Relaxed structures: P-4m2 Ga2AsP(100) [zincblende (110)] on R-3m Ba2PCl(10-14)

6 cells of Ga2AsP(100) on 3 of Ba2PCl(10-14), with [021] along [20-2-1]; the film is strained by +2.5% and −4.4% in the plane and +0.5% along its normal. The learned potential PET-MAD placed the film on the substrate, for up to three pairs of terminations. DFT then relaxed up to 6 Å on each side of the interface, with the rest of the substrate held and the rest of the film rigid, and the same atoms of each slab alone.

The interface (36 As, 42 Ba, 21 Cl, 72 Ga and 57 P atoms), relaxed in r2SCAN+rVV10:
228
Lattice="0 9.1735 0 -13.9337 0 0 0 0 57.6" pbc="T T F"
Ba -11.614 2.247 6.602
Ba -6.969 2.247 6.602
Ba -2.325 2.247 6.602
P -9.294 4.255 6.721
P -4.649 4.255 6.721
P -0.005 4.255 6.721
Cl -13.93 8.939 6.704
Cl -9.285 8.939 6.704
Cl -4.64 8.939 6.704
Ba -11.615 6.428 6.779
Ba -6.97 6.428 6.779
Ba -2.326 6.428 6.779
Ba -9.293 4.469 9.817
Ba -4.648 4.469 9.817
Ba -0.003 4.469 9.817
Cl -11.61 2.025 9.866
Cl -6.965 2.025 9.866
Cl -2.321 2.025 9.866
P -11.614 6.609 9.904
P -6.969 6.609 9.904
P -2.325 6.609 9.904
Ba -9.289 8.75 10.017
Ba -4.644 8.75 10.017
Ba 0 8.75 10.017
Ba -11.611 6.79 13.081
Ba -6.967 6.79 13.081
Ba -2.322 6.79 13.081
Cl -9.289 4.354 13.184
Cl -4.645 4.354 13.184
Cl 0 4.354 13.184
P -9.289 8.941 13.184
P -4.645 8.941 13.184
P 0 8.941 13.184
Ba -11.611 1.918 13.287
Ba -6.967 1.918 13.287
Ba -2.322 1.918 13.287
Ba -9.289 9.142 16.344
Ba -4.645 9.142 16.344
Ba 0 9.142 16.344
P -11.611 2.119 16.447
P -6.967 2.119 16.447
P -2.322 2.119 16.447
Cl -11.611 6.706 16.447
Cl -6.967 6.706 16.447
Cl -2.322 6.706 16.447
Ba -9.289 4.269 16.55
Ba -4.645 4.269 16.55
Ba 0 4.269 16.55
Ba -11.611 2.32 19.608
Ba -6.967 2.32 19.608
Ba -2.322 2.32 19.608
P -9.289 4.47 19.71
P -4.645 4.47 19.71
P 0 4.47 19.71
Cl -9.289 9.057 19.71
Cl -4.645 9.057 19.71
Cl 0 9.057 19.71
Ba -11.611 6.621 19.813
Ba -6.967 6.621 19.813
Ba -2.322 6.621 19.813
Ba -4.665 4.615 22.83
Ba -0.01 4.566 22.839
Cl -2.385 2.183 22.855
Ba -9.261 4.672 22.888
P -2.305 6.756 22.87
Ba -0.038 8.949 22.939
Cl -11.565 2.164 22.951
Cl -6.907 2.065 23.068
P -11.659 6.79 23.101
P -6.949 6.862 23.182
Ba -9.31 8.868 23.292
Ba -4.522 8.891 23.324
P -0.279 0.208 25.893
Cl -8.948 3.953 25.875
Cl -4.68 4.29 25.887
Ba -2.135 6.724 25.946
Cl -13.903 4.369 26.044
Ba -11.574 2.141 26.223
Ba -11.939 7.019 26.343
Ba -6.756 1.738 26.404
Ba -7.034 6.663 26.493
P -9.502 8.966 26.505
P -4.347 8.841 26.611
Ba -2.401 2.307 27.099
P -0.593 8.934 28.001
Ga -3.1 8.326 28.587
P -9.68 5.975 28.934
Ga -9.54 8.395 28.861
P -2.767 5.928 28.959
P -5.089 2.864 29.093
P -7.267 9.002 29.055
P -12.018 2.852 29.174
Ga -13.897 1.396 29.647
Ga -11.761 5.095 29.56
Ga -4.794 5.079 29.558
Ga -7.13 1.982 29.749
As -1.55 2.932 30.901
As -3.792 9.045 30.901
Ga -1.619 5.367 30.954
Ga -8.671 5.466 31.012
As -13.277 6.285 30.977
As -10.745 9.057 30.964
Ga -10.894 2.246 31.14
Ga -3.886 2.248 31.097
As -6.305 6.099 31.08
Ga -6.158 8.487 31.078
Ga -13.167 8.741 31.104
As -8.611 3.077 31.186
Ga -0.41 2.293 33
P -12.06 3.04 33.038
P -5.036 3.002 33.029
Ga -4.995 5.33 33.035
Ga -12.028 5.389 32.971
P -2.718 6.029 32.989
P -9.731 6.085 33.036
Ga -9.613 8.407 32.999
Ga -2.661 8.363 32.988
P -7.336 9.132 33.038
Ga -7.293 2.28 33.083
P -0.418 9.14 33.107
Ga -10.892 2.329 34.992
Ga -3.925 2.329 34.992
As -8.545 3.011 34.994
As -1.578 3.011 34.994
Ga -8.57 5.387 34.992
Ga -1.603 5.387 34.992
As -13.19 6.069 34.994
As -6.223 6.069 34.994
Ga -13.214 8.445 34.992
Ga -6.247 8.445 34.992
As -10.867 9.127 34.994
As -3.901 9.127 34.994
Ga -7.334 2.271 36.96
Ga -0.368 2.271 36.96
P -12.028 3.01 36.959
P -5.062 3.01 36.959
Ga -11.979 5.329 36.96
Ga -5.012 5.329 36.96
P -9.706 6.068 36.959
P -2.739 6.068 36.959
Ga -9.657 8.386 36.96
Ga -2.69 8.386 36.96
P -7.384 9.126 36.959
P -0.417 9.126 36.959
Ga -10.892 2.329 38.925
Ga -3.925 2.329 38.925
As -8.545 3.011 38.927
As -1.578 3.011 38.927
Ga -8.57 5.387 38.925
Ga -1.603 5.387 38.925
As -13.19 6.069 38.927
As -6.223 6.069 38.927
Ga -13.214 8.445 38.925
Ga -6.247 8.445 38.925
As -10.867 9.127 38.927
As -3.901 9.127 38.927
Ga -7.334 2.271 40.893
Ga -0.368 2.271 40.893
P -12.028 3.01 40.892
P -5.062 3.01 40.892
Ga -11.979 5.329 40.893
Ga -5.012 5.329 40.893
P -9.706 6.068 40.892
P -2.739 6.068 40.892
Ga -9.657 8.386 40.893
Ga -2.69 8.386 40.893
P -7.384 9.126 40.892
P -0.417 9.126 40.892
Ga -10.892 2.329 42.859
Ga -3.925 2.329 42.859
As -8.545 3.011 42.86
As -1.578 3.011 42.86
Ga -8.57 5.387 42.859
Ga -1.603 5.387 42.859
As -13.19 6.069 42.86
As -6.223 6.069 42.86
Ga -13.214 8.445 42.859
Ga -6.247 8.445 42.859
As -10.867 9.127 42.86
As -3.901 9.127 42.86
Ga -7.334 2.271 44.827
Ga -0.368 2.271 44.827
P -12.028 3.01 44.825
P -5.062 3.01 44.825
Ga -11.979 5.329 44.827
Ga -5.012 5.329 44.827
P -9.706 6.068 44.825
P -2.739 6.068 44.825
Ga -9.657 8.386 44.827
Ga -2.69 8.386 44.827
P -7.384 9.126 44.825
P -0.417 9.126 44.825
Ga -10.873 2.31 46.759
Ga -3.906 2.31 46.759
As -8.517 2.987 46.822
As -1.55 2.987 46.822
Ga -8.55 5.368 46.759
Ga -1.584 5.368 46.759
As -13.162 6.045 46.822
As -6.195 6.045 46.822
Ga -13.195 8.426 46.759
Ga -6.228 8.426 46.759
As -10.839 9.102 46.822
As -3.872 9.102 46.822
P -12.023 3.011 48.715
P -5.056 3.011 48.715
P -9.7 6.068 48.715
P -2.733 6.068 48.715
P -7.378 9.126 48.715
P -0.411 9.126 48.715
Ga -7.335 2.275 48.873
Ga -0.368 2.275 48.873
Ga -11.98 5.332 48.873
Ga -5.013 5.332 48.873
Ga -9.658 8.39 48.873
Ga -2.691 8.39 48.873
Ga -10.544 2.08 50.257
Ga -3.577 2.08 50.257
Ga -8.222 5.138 50.257
Ga -1.255 5.138 50.257
Ga -12.866 8.195 50.257
Ga -5.899 8.195 50.257
As -8.414 2.895 51.01
As -1.447 2.895 51.01
As -13.059 5.953 51.01
As -6.092 5.953 51.01
As -10.736 9.011 51.01
As -3.769 9.011 51.01

The strained slab of P-4m2 Ga2AsP(100) [zincblende (110)] alone (36 As, 72 Ga and 36 P atoms), relaxed in r2SCAN+rVV10:
144
Lattice="0 9.1735 0 -13.9337 0 0 0 0 35.84" pbc="T T F"
P -11.89 2.9 6.874
P -4.923 2.899 6.873
P -9.567 5.959 6.875
P -2.601 5.959 6.875
P -7.243 9.015 6.873
P -0.277 9.016 6.873
Ga -7.016 2.059 7.431
Ga -0.049 2.059 7.432
Ga -11.66 5.117 7.431
Ga -4.693 5.116 7.432
Ga -9.337 8.176 7.432
Ga -2.37 8.176 7.432
Ga -10.908 2.332 8.96
Ga -3.941 2.332 8.96
As -8.555 3.006 9.008
As -1.588 3.006 9.009
Ga -8.585 5.39 8.961
Ga -1.619 5.39 8.961
As -13.199 6.065 9.008
As -6.232 6.064 9.008
Ga -13.23 8.448 8.961
Ga -6.263 8.448 8.96
As -10.877 9.122 9.008
As -3.911 9.122 9.008
Ga -7.313 2.284 10.987
Ga -0.346 2.284 10.987
P -12.006 3.014 10.97
P -5.039 3.013 10.97
Ga -11.957 5.342 10.987
Ga -4.991 5.341 10.987
P -9.684 6.071 10.97
P -2.718 6.071 10.97
Ga -9.635 8.4 10.987
Ga -2.668 8.399 10.987
P -7.362 9.129 10.97
P -0.396 9.129 10.97
Ga -10.889 2.329 12.942
Ga -3.922 2.329 12.942
As -8.542 3.011 12.944
As -1.575 3.011 12.944
Ga -8.566 5.387 12.942
Ga -1.6 5.387 12.942
As -13.187 6.069 12.944
As -6.22 6.069 12.944
Ga -13.211 8.445 12.942
Ga -6.244 8.445 12.942
As -10.864 9.127 12.944
As -3.898 9.127 12.944
Ga -7.331 2.271 14.91
Ga -0.365 2.271 14.91
P -12.025 3.01 14.909
P -5.058 3.01 14.909
Ga -11.976 5.329 14.91
Ga -5.009 5.329 14.91
P -9.703 6.068 14.909
P -2.736 6.068 14.909
Ga -9.654 8.386 14.91
Ga -2.687 8.386 14.91
P -7.381 9.126 14.909
P -0.414 9.126 14.909
Ga -10.889 2.329 16.875
Ga -3.922 2.329 16.875
As -8.542 3.011 16.877
As -1.575 3.011 16.877
Ga -8.566 5.387 16.875
Ga -1.6 5.387 16.875
As -13.187 6.069 16.877
As -6.22 6.069 16.877
Ga -13.211 8.445 16.875
Ga -6.244 8.445 16.875
As -10.864 9.127 16.877
As -3.898 9.127 16.877
Ga -7.331 2.271 18.844
Ga -0.365 2.271 18.844
P -12.025 3.01 18.842
P -5.058 3.01 18.842
Ga -11.976 5.329 18.844
Ga -5.009 5.329 18.844
P -9.703 6.068 18.842
P -2.736 6.068 18.842
Ga -9.654 8.386 18.844
Ga -2.687 8.386 18.844
P -7.381 9.126 18.842
P -0.414 9.126 18.842
Ga -10.889 2.329 20.809
Ga -3.922 2.329 20.809
As -8.542 3.011 20.81
As -1.575 3.011 20.81
Ga -8.566 5.387 20.809
Ga -1.6 5.387 20.809
As -13.187 6.069 20.81
As -6.22 6.069 20.81
Ga -13.211 8.445 20.809
Ga -6.244 8.445 20.809
As -10.864 9.127 20.81
As -3.898 9.127 20.81
Ga -7.331 2.271 22.777
Ga -0.365 2.271 22.777
P -12.025 3.01 22.776
P -5.058 3.01 22.776
Ga -11.976 5.329 22.777
Ga -5.009 5.329 22.777
P -9.703 6.068 22.776
P -2.736 6.068 22.776
Ga -9.654 8.386 22.777
Ga -2.687 8.386 22.777
P -7.381 9.126 22.776
P -0.414 9.126 22.776
Ga -10.87 2.31 24.709
Ga -3.903 2.31 24.709
Ga -8.547 5.368 24.709
Ga -1.581 5.368 24.709
Ga -13.192 8.426 24.709
Ga -6.225 8.426 24.709
As -8.514 2.987 24.772
As -1.547 2.987 24.772
As -13.158 6.045 24.772
As -6.192 6.045 24.772
As -10.836 9.102 24.772
As -3.869 9.102 24.772
P -12.02 3.011 26.665
P -5.053 3.011 26.665
P -9.697 6.068 26.665
P -2.73 6.068 26.665
P -7.375 9.126 26.665
P -0.408 9.126 26.665
Ga -7.332 2.275 26.824
Ga -0.365 2.275 26.824
Ga -11.977 5.332 26.824
Ga -5.01 5.332 26.824
Ga -9.654 8.39 26.824
Ga -2.688 8.39 26.824
Ga -10.541 2.08 28.207
Ga -3.574 2.08 28.207
Ga -8.219 5.138 28.207
Ga -1.252 5.138 28.207
Ga -12.863 8.195 28.207
Ga -5.896 8.195 28.207
As -8.411 2.895 28.96
As -1.444 2.895 28.96
As -13.055 5.953 28.96
As -6.089 5.953 28.96
As -10.733 9.011 28.96
As -3.766 9.011 28.96

The interface (36 As, 42 Ba, 21 Cl, 72 Ga and 57 P atoms), relaxed in r2SCAN+rVV10:
228
Lattice="0 9.1735 0 -13.9337 0 0 0 0 57.6" pbc="T T F"
Ba -11.614 2.247 6.643
Ba -6.969 2.247 6.643
Ba -2.325 2.247 6.643
Cl -13.93 8.939 6.745
Cl -9.285 8.939 6.745
Cl -4.64 8.939 6.745
P -9.294 4.255 6.762
P -4.649 4.255 6.762
P -0.005 4.255 6.762
Ba -11.615 6.428 6.82
Ba -6.97 6.428 6.82
Ba -2.326 6.428 6.82
Cl -11.61 2.025 9.907
Cl -6.965 2.025 9.907
Cl -2.321 2.025 9.907
Ba -9.293 4.469 9.859
Ba -4.648 4.469 9.859
Ba -0.003 4.469 9.859
P -11.614 6.609 9.945
P -6.969 6.609 9.945
P -2.325 6.609 9.945
Ba -9.289 8.75 10.058
Ba -4.644 8.75 10.058
Ba 0 8.75 10.058
Ba -11.611 6.79 13.122
Ba -6.967 6.79 13.122
Ba -2.322 6.79 13.122
Cl -9.289 4.354 13.225
Cl -4.645 4.354 13.225
Cl 0 4.354 13.225
P -9.289 8.941 13.225
P -4.645 8.941 13.225
P 0 8.941 13.225
Ba -11.611 1.918 13.328
Ba -6.967 1.918 13.328
Ba -2.322 1.918 13.328
Ba -9.289 9.142 16.386
Ba -4.645 9.142 16.386
Ba 0 9.142 16.386
P -11.611 2.119 16.488
P -6.967 2.119 16.488
P -2.322 2.119 16.488
Cl -11.611 6.706 16.488
Cl -6.967 6.706 16.488
Cl -2.322 6.706 16.488
Ba -9.289 4.269 16.591
Ba -4.645 4.269 16.591
Ba 0 4.269 16.591
Ba -11.611 2.32 19.649
Ba -6.967 2.32 19.649
Ba -2.322 2.32 19.649
P -9.289 4.47 19.752
P -4.645 4.47 19.752
P 0 4.47 19.752
Cl -9.289 9.057 19.752
Cl -4.645 9.057 19.752
Cl 0 9.057 19.752
Ba -11.611 6.621 19.855
Ba -6.967 6.621 19.855
Ba -2.322 6.621 19.855
Cl -7.018 2.142 22.896
Ba -13.927 4.624 22.897
Ba -9.374 4.626 22.859
Ba -4.666 4.625 22.868
P -2.329 6.786 22.983
Ba -4.707 8.843 22.994
Cl -11.668 2.099 23.1
P -7.04 6.728 23.069
P -11.641 6.871 23.119
Cl -2.359 2.166 23.174
Ba -9.301 8.898 23.338
Ba -0.055 8.932 23.309
Cl -9.517 4.062 25.868
Cl -13.886 4.342 25.975
Cl -4.713 4.269 25.994
P -4.864 8.917 25.958
Ba -7.007 2.051 26.058
Ba -2.469 6.73 26.144
Ba -11.631 6.744 26.319
Ba -7.075 6.64 26.376
Ba -2.508 1.974 26.543
P -0.304 8.954 26.581
P -9.182 9.028 26.654
Ba -11.756 1.938 26.972
As -5.333 8.926 28.235
Ga -7.913 0.17 28.712
As -9.801 5.624 29.037
Ga -0.436 0.133 29.057
As -7.486 2.606 29.105
As -0.501 2.596 29.13
As -2.838 5.586 29.132
As -12.043 8.645 29.118
Ga -9.568 3.42 29.825
Ga -4.78 6.978 29.797
Ga -2.667 3.366 29.89
Ga -11.874 6.441 29.896
P -8.551 8.6 31.015
Ga -6.252 3.184 31.116
P -6.274 5.561 31.112
Ga -8.541 6.278 31.132
P -1.591 8.56 31.089
Ga -3.951 8.916 31.133
Ga -10.832 0.032 31.171
P -4.088 2.178 31.234
Ga -13.286 3.109 31.212
Ga -1.615 6.246 31.159
P -11.018 2.374 31.273
P -13.317 5.438 31.344
Ga -0.549 0.024 33.126
Ga -7.518 0.068 33.116
As -7.48 2.462 33.124
As -9.784 5.514 33.12
As -2.87 5.475 33.13
As -0.561 2.407 33.182
Ga -9.826 3.125 33.218
Ga -2.928 3.066 33.165
Ga -5.243 6.165 33.176
As -5.184 8.547 33.215
As -12.111 8.559 33.153
Ga -12.13 6.182 33.252
Ga -10.934 0.082 35.135
Ga -3.968 0.082 35.135
P -10.984 2.4 35.134
P -4.017 2.4 35.134
Ga -13.257 3.14 35.135
Ga -6.29 3.14 35.135
P -13.306 5.458 35.134
P -6.339 5.458 35.134
Ga -8.612 6.198 35.135
Ga -1.645 6.198 35.135
P -8.662 8.516 35.134
P -1.695 8.516 35.134
Ga -7.525 0.024 37.101
Ga -0.558 0.024 37.101
As -7.501 2.4 37.102
As -0.534 2.4 37.102
Ga -9.847 3.082 37.101
Ga -2.881 3.082 37.101
As -9.823 5.458 37.102
As -2.856 5.458 37.102
Ga -12.17 6.139 37.101
Ga -5.203 6.139 37.101
As -12.145 8.515 37.102
As -5.178 8.515 37.102
Ga -10.934 0.082 39.069
Ga -3.968 0.082 39.069
P -10.984 2.4 39.067
P -4.017 2.4 39.067
Ga -13.257 3.14 39.069
Ga -6.29 3.14 39.069
P -13.306 5.458 39.067
P -6.339 5.458 39.067
Ga -8.612 6.198 39.069
Ga -1.645 6.198 39.069
P -8.662 8.516 39.067
P -1.695 8.516 39.067
Ga -7.525 0.024 41.034
Ga -0.558 0.024 41.034
As -7.501 2.4 41.035
As -0.534 2.4 41.035
Ga -9.847 3.082 41.034
Ga -2.881 3.082 41.034
As -9.823 5.458 41.035
As -2.856 5.458 41.035
Ga -12.17 6.139 41.034
Ga -5.203 6.139 41.034
As -12.145 8.515 41.035
As -5.178 8.515 41.035
Ga -10.934 0.082 43.002
Ga -3.968 0.082 43.002
P -10.984 2.4 43.001
P -4.017 2.4 43.001
Ga -13.257 3.14 43.002
Ga -6.29 3.14 43.002
P -13.306 5.458 43.001
P -6.339 5.458 43.001
Ga -8.612 6.198 43.002
Ga -1.645 6.198 43.002
P -8.662 8.516 43.001
P -1.695 8.516 43.001
Ga -7.525 0.024 44.967
Ga -0.558 0.024 44.967
As -7.501 2.4 44.969
As -0.534 2.4 44.969
Ga -9.847 3.082 44.967
Ga -2.881 3.082 44.967
As -9.823 5.458 44.969
As -2.856 5.458 44.969
Ga -12.17 6.139 44.967
Ga -5.203 6.139 44.967
As -12.145 8.515 44.969
As -5.178 8.515 44.969
Ga -10.914 0.066 46.922
Ga -3.947 0.066 46.922
P -10.96 2.393 46.936
P -3.994 2.393 46.936
Ga -13.236 3.124 46.922
Ga -6.27 3.124 46.922
P -13.283 5.451 46.936
P -6.316 5.451 46.936
Ga -8.592 6.181 46.922
Ga -1.625 6.181 46.922
P -8.638 8.509 46.936
P -1.671 8.509 46.936
Ga -7.532 0.021 48.947
Ga -0.565 0.021 48.947
As -7.502 2.395 48.898
As -0.535 2.395 48.898
Ga -9.854 3.079 48.947
Ga -2.887 3.079 48.947
As -9.824 5.453 48.898
As -2.857 5.453 48.898
Ga -12.176 6.137 48.947
Ga -5.209 6.137 48.947
As -12.146 8.511 48.898
As -5.179 8.511 48.898
Ga -10.606 0.271 50.479
Ga -3.639 0.271 50.479
Ga -12.928 3.329 50.479
Ga -5.962 3.329 50.479
Ga -8.284 6.386 50.479
Ga -1.317 6.386 50.479
P -10.835 2.49 51.03
P -3.868 2.49 51.03
P -13.157 5.548 51.03
P -6.19 5.548 51.03
P -8.513 8.606 51.03
P -1.546 8.606 51.03

The strained slab of P-4m2 Ga2AsP(100) [zincblende (110)] alone (36 As, 72 Ga and 36 P atoms), relaxed in r2SCAN+rVV10:
144
Lattice="0 9.1735 0 -13.9337 0 0 0 0 35.84" pbc="T T F"
As -7.476 2.529 6.877
As -0.509 2.528 6.877
As -9.798 5.586 6.877
As -2.832 5.586 6.878
As -12.121 8.643 6.877
As -5.154 8.645 6.878
Ga -7.283 0.288 7.635
Ga -0.315 0.287 7.635
Ga -9.604 3.345 7.635
Ga -2.637 3.345 7.635
Ga -11.927 6.402 7.635
Ga -4.96 6.403 7.635
Ga -11.033 0.076 9.015
Ga -4.067 0.077 9.015
Ga -13.356 3.134 9.015
Ga -6.389 3.135 9.015
Ga -8.711 6.192 9.015
Ga -1.744 6.192 9.015
P -11.08 2.404 9.167
P -4.114 2.405 9.167
P -13.403 5.462 9.167
P -6.436 5.463 9.168
P -8.758 8.52 9.168
P -1.792 8.52 9.167
Ga -7.61 0.045 11.13
Ga -0.643 0.044 11.13
As -7.575 2.432 11.062
As -0.608 2.432 11.062
Ga -9.932 3.102 11.13
Ga -2.965 3.102 11.13
As -9.897 5.489 11.062
As -2.931 5.49 11.062
Ga -12.255 6.16 11.13
Ga -5.288 6.16 11.13
As -12.219 8.547 11.062
As -5.253 8.548 11.062
Ga -11.03 0.087 13.065
Ga -4.063 0.087 13.065
P -11.08 2.405 13.063
P -4.113 2.405 13.063
Ga -13.352 3.145 13.065
Ga -6.386 3.145 13.065
P -13.402 5.463 13.063
P -6.435 5.463 13.063
Ga -8.708 6.203 13.065
Ga -1.741 6.203 13.065
P -8.757 8.521 13.063
P -1.79 8.521 13.063
Ga -7.621 0.029 15.03
Ga -0.654 0.029 15.03
As -7.597 2.405 15.031
As -0.63 2.405 15.031
Ga -9.943 3.087 15.03
Ga -2.976 3.087 15.03
As -9.919 5.463 15.031
As -2.952 5.463 15.031
Ga -12.265 6.145 15.03
Ga -5.299 6.145 15.03
As -12.241 8.521 15.031
As -5.274 8.521 15.031
Ga -11.03 0.087 16.998
Ga -4.063 0.087 16.998
P -11.08 2.405 16.997
P -4.113 2.405 16.997
Ga -13.352 3.145 16.998
Ga -6.386 3.145 16.998
P -13.402 5.463 16.997
P -6.435 5.463 16.997
Ga -8.708 6.203 16.998
Ga -1.741 6.203 16.998
P -8.757 8.521 16.997
P -1.79 8.521 16.997
Ga -7.621 0.029 18.963
Ga -0.654 0.029 18.963
As -7.597 2.405 18.965
As -0.63 2.405 18.965
Ga -9.943 3.087 18.963
Ga -2.976 3.087 18.963
As -9.919 5.463 18.965
As -2.952 5.463 18.965
Ga -12.265 6.145 18.963
Ga -5.299 6.145 18.963
As -12.241 8.521 18.965
As -5.274 8.521 18.965
Ga -11.03 0.087 20.931
Ga -4.063 0.087 20.931
P -11.08 2.405 20.93
P -4.113 2.405 20.93
Ga -13.352 3.145 20.931
Ga -6.386 3.145 20.931
P -13.402 5.463 20.93
P -6.435 5.463 20.93
Ga -8.708 6.203 20.931
Ga -1.741 6.203 20.931
P -8.757 8.521 20.93
P -1.79 8.521 20.93
Ga -7.621 0.029 22.896
Ga -0.654 0.029 22.896
As -7.597 2.405 22.898
As -0.63 2.405 22.898
Ga -9.943 3.087 22.896
Ga -2.976 3.087 22.896
As -9.919 5.463 22.898
As -2.952 5.463 22.898
Ga -12.265 6.145 22.896
Ga -5.299 6.145 22.896
As -12.241 8.521 22.898
As -5.274 8.521 22.898
Ga -11.01 0.071 24.852
Ga -4.043 0.071 24.852
P -11.056 2.399 24.866
P -4.089 2.399 24.866
Ga -13.332 3.129 24.852
Ga -6.365 3.129 24.852
P -13.379 5.457 24.866
P -6.412 5.457 24.866
Ga -8.688 6.187 24.852
Ga -1.721 6.187 24.852
P -8.734 8.514 24.866
P -1.767 8.514 24.866
As -7.598 2.401 26.827
As -0.631 2.401 26.827
As -9.92 5.458 26.827
As -2.953 5.458 26.827
As -12.242 8.516 26.827
As -5.275 8.516 26.827
Ga -7.628 0.026 26.877
Ga -0.661 0.026 26.877
Ga -9.95 3.084 26.877
Ga -2.983 3.084 26.877
Ga -12.272 6.142 26.877
Ga -5.305 6.142 26.877
Ga -10.702 0.276 28.408
Ga -3.735 0.276 28.408
Ga -13.024 3.334 28.408
Ga -6.057 3.334 28.408
Ga -8.38 6.392 28.408
Ga -1.413 6.392 28.408
P -10.931 2.495 28.959
P -3.964 2.495 28.959
P -13.253 5.553 28.959
P -6.286 5.553 28.959
P -8.608 8.611 28.959
P -1.642 8.611 28.959
